Relaxed crystal structures

Fe3GaN (R-3m), relaxed in r2SCAN:
{"group": "R-3m", "cell": {"a": 5.311, "c": 6.841}, "sites": [["Fe", "9d", 0.5, 0, 0.5], ["Ga", "3b", 0, 0, 0.5], ["N", "3a", 0, 0, 0]]}

Fe3GaC (R-3m), relaxed in r2SCAN:
{"group": "R-3m", "cell": {"a": 5.304, "c": 6.942}, "sites": [["Fe", "9d", 0.5, 0, 0.5], ["Ga", "3b", 0, 0, 0.5], ["C", "3a", 0, 0, 0]]}

Mn3GaB (Pm-3m), relaxed in r2SCAN:
{"group": "Pm-3m", "cell": {"a": 4.028}, "sites": [["Mn", "3c", 0, 0.5, 0.5], ["Ga", "1a", 0, 0, 0], ["B", "1b", 0.5, 0.5, 0.5]]}

MnGaH3 (Pm-3m), relaxed in r2SCAN:
{"group": "Pm-3m", "cell": {"a": 3.622}, "sites": [["H", "3c", 0, 0.5, 0.5], ["Ga", "1a", 0, 0, 0], ["Mn", "1b", 0.5, 0.5, 0.5]]}

Fe3GaH (Pm-3m), relaxed in PBE:
{"group": "Pm-3m", "cell": {"a": 3.686}, "sites": [["Fe", "3c", 0, 0.5, 0.5], ["Ga", "1a", 0, 0, 0], ["H", "1b", 0.5, 0.5, 0.5]]}
